Relaxed surfaces of CuRhO2 (R-3m)

Miller indices refer to the conventional cell with roughly a = 3.1 Å, c = 17.1 Å. A slab's termination, or an adsorbate's site, needn't be the most stable one. Unless it was free, the lattice is the bulk crystal's, which may come from another functional.

A (01-12) slab with OH added as an adsorbate (Cu6HO13Rh6), relaxed in r2SCAN with the first 8 atoms held:
26
Lattice="-6.1712 0 0 -3.0856 -5.9472 0 0 0 20.5327" pbc="T T F"
O -6.173 -3.326 6.038
O -3.089 -3.325 6.04
Rh -7.716 -4.498 6.498
Rh -4.631 -4.499 6.497
Cu -6.17 -1.638 6.653
Cu -3.091 -1.638 6.655
O -6.174 -5.798 7.01
O -3.086 -5.799 7.012
O -4.63 -4.154 8.456
O -7.716 -4.148 8.455
Cu -1.545 -2.369 8.926
Rh -6.166 -5.366 9.015
Rh -3.094 -5.366 9.016
Cu -4.629 -2.384 9.004
O -1.545 -0.647 9.547
O -4.63 -0.619 9.573
O -6.169 -4.915 11.021
O -3.092 -4.914 11.021
Cu -6.209 -3.116 11.367
Cu -3.051 -3.115 11.367
Rh -4.631 -0.259 11.532
Rh -1.544 -0.21 11.594
O -6.18 -1.419 11.964
O -3.081 -1.418 11.963
O -4.63 -5.413 13.365
H -1.543 -0.188 14.006

A (01-12) slab with O added as an adsorbate (Cu6O13Rh6), relaxed in r2SCAN with the first 8 atoms held:
25
Lattice="-6.1712 0 0 -3.0856 -5.9472 0 0 0 20.5327" pbc="T T F"
O -6.173 -3.326 6.038
O -3.089 -3.325 6.04
Rh -7.716 -4.498 6.498
Rh -4.631 -4.499 6.497
Cu -6.17 -1.638 6.653
Cu -3.091 -1.638 6.655
O -6.174 -5.798 7.01
O -3.086 -5.799 7.012
O -7.716 -4.156 8.46
O -4.63 -4.146 8.454
Cu -4.628 -2.36 8.927
Rh -6.18 -5.369 9.013
Rh -3.081 -5.37 9.014
Cu -1.547 -2.381 8.981
O -4.63 -0.636 9.557
O -1.545 -0.627 9.568
O -6.172 -4.921 11.011
O -3.089 -4.921 11.011
Cu -6.106 -3.133 11.399
Cu -3.155 -3.132 11.398
Rh -1.544 -0.27 11.532
Rh -4.631 -0.204 11.68
O -6.15 -1.424 11.964
O -3.111 -1.423 11.964
O -7.715 -5.309 13.217

A (01-12) slab with O added as an adsorbate (Cu6O13Rh6, net moment 2 μB), relaxed in r2SCAN with the first 8 atoms held:
25
Lattice="-6.1712 0 0 -3.0856 -5.9472 0 0 0 20.5327" pbc="T T F"
O -6.173 -3.326 6.038
O -3.089 -3.325 6.04
Rh -7.716 -4.498 6.498
Rh -4.631 -4.499 6.497
Cu -6.17 -1.638 6.653
Cu -3.091 -1.638 6.655
O -6.174 -5.798 7.01
O -3.086 -5.799 7.012
O -7.717 -4.157 8.459
O -4.63 -4.148 8.452
Rh -6.181 -5.367 9.011
Rh -3.08 -5.367 9.012
Cu -4.628 -2.368 8.959
Cu -1.548 -2.38 8.991
O -4.63 -0.633 9.581
O -1.545 -0.62 9.575
O -6.176 -4.898 11.009
O -3.085 -4.9 11.009
Cu -6.11 -3.1 11.337
Cu -3.152 -3.101 11.336
Rh -1.546 -0.243 11.521
Rh -4.63 -0.168 11.675
O -6.157 -1.41 11.949
O -3.104 -1.412 11.95
O -7.712 -5.407 13.27

A (01-12) slab with O2H added as an adsorbate (Cu6HO14Rh6, net moment 1 μB), relaxed in r2SCAN with the first 8 atoms held:
27
Lattice="-6.1712 0 0 -3.0856 -5.9472 0 0 0 20.5327" pbc="T T F"
O -6.173 -3.326 6.038
O -3.089 -3.325 6.04
Rh -7.716 -4.498 6.498
Rh -4.631 -4.499 6.497
Cu -6.17 -1.638 6.653
Cu -3.091 -1.638 6.655
O -6.174 -5.798 7.01
O -3.086 -5.799 7.012
O -7.715 -4.15 8.455
O -4.621 -4.157 8.459
Rh -6.162 -5.364 9.013
Rh -3.087 -5.369 9.014
Cu -4.594 -2.384 8.998
Cu -1.575 -2.373 8.962
O -4.621 -0.622 9.575
O -1.543 -0.638 9.582
O -6.146 -4.916 11.024
O -3.077 -4.898 10.996
Cu -6.204 -3.115 11.333
Cu -3.055 -3.107 11.377
Rh -4.614 -0.247 11.526
Rh -1.53 -0.203 11.619
O -6.182 -1.41 11.906
O -3.09 -1.428 12.019
O -4.782 -5.557 13.42
O -3.883 -4.464 13.666
H -4.416 -3.929 14.275

A (01-12) slab with O2H added as an adsorbate (Cu6HO14Rh6, net moment 1 μB), relaxed in r2SCAN with the first 8 atoms held:
27
Lattice="-6.1712 0 0 -3.0856 -5.9472 0 0 0 20.5327" pbc="T T F"
O -6.173 -3.326 6.038
O -3.089 -3.325 6.04
Rh -7.716 -4.498 6.498
Rh -4.631 -4.499 6.497
Cu -6.17 -1.638 6.653
Cu -3.091 -1.638 6.655
O -6.174 -5.798 7.01
O -3.086 -5.799 7.012
O -7.717 -4.148 8.456
O -4.632 -4.15 8.458
Rh -6.168 -5.361 9.013
Rh -3.095 -5.361 9.015
Cu -4.631 -2.377 9.003
Cu -1.545 -2.38 8.991
O -4.632 -0.612 9.575
O -1.545 -0.639 9.587
O -6.175 -4.878 11.002
O -3.09 -4.877 11.004
Cu -6.235 -3.076 11.361
Cu -3.028 -3.075 11.356
Rh -4.632 -0.224 11.526
Rh -1.548 -0.146 11.608
O -6.187 -1.38 11.976
O -3.079 -1.381 11.974
O -4.636 -3.98 13.273
O -4.647 -5.424 13.402
H -4.702 -3.708 14.201

A (01-12) slab with O2H added as an adsorbate (Cu6HO14Rh6), relaxed in r2SCAN with the first 8 atoms held:
27
Lattice="-6.1712 0 0 -3.0856 -5.9472 0 0 0 20.5327" pbc="T T F"
O -6.173 -3.326 6.038
O -3.089 -3.325 6.04
Rh -7.716 -4.498 6.498
Rh -4.631 -4.499 6.497
Cu -6.17 -1.638 6.653
Cu -3.091 -1.638 6.655
O -6.174 -5.798 7.01
O -3.086 -5.799 7.012
O -7.716 -4.15 8.451
O -4.631 -4.15 8.457
Rh -6.169 -5.362 9.013
Rh -3.093 -5.362 9.014
Cu -4.63 -2.376 8.991
Cu -1.545 -2.379 8.976
O -4.631 -0.615 9.571
O -1.545 -0.64 9.577
O -6.184 -4.89 11.011
O -3.08 -4.889 11.012
Cu -6.254 -3.09 11.395
Cu -3.008 -3.089 11.391
Rh -4.631 -0.247 11.53
Rh -1.547 -0.154 11.6
O -6.192 -1.385 11.993
O -3.071 -1.386 11.991
O -4.637 -3.935 13.189
O -4.639 -5.38 13.387
H -4.657 -3.618 14.104

A (01-12) slab with O2H added as an adsorbate (Cu6HO14Rh6, net moment 1 μB), relaxed in r2SCAN with the first 8 atoms held:
27
Lattice="-6.1712 0 0 -3.0856 -5.9472 0 0 0 20.5327" pbc="T T F"
O -6.173 -3.326 6.038
O -3.089 -3.325 6.04
Rh -7.716 -4.498 6.498
Rh -4.631 -4.499 6.497
Cu -6.17 -1.638 6.653
Cu -3.091 -1.638 6.655
O -6.174 -5.798 7.01
O -3.086 -5.799 7.012
O -7.725 -4.147 8.455
O -4.61 -4.143 8.453
Rh -3.078 -5.371 9.006
Rh -6.168 -5.348 9.025
Cu -4.588 -2.364 8.959
Cu -1.582 -2.376 9.009
O -4.588 -0.626 9.572
O -1.576 -0.619 9.601
O -6.157 -4.883 11.031
O -3.062 -4.872 10.967
Cu -6.151 -3.097 11.27
Cu -3.073 -3.053 11.363
Rh -4.661 -0.176 11.614
Rh -1.473 -0.182 11.578
O -6.155 -1.447 11.918
O -3.09 -1.346 11.983
O -8.319 -5.343 13.346
O -3.588 -5.593 13.563
H -0.467 -0.54 13.942
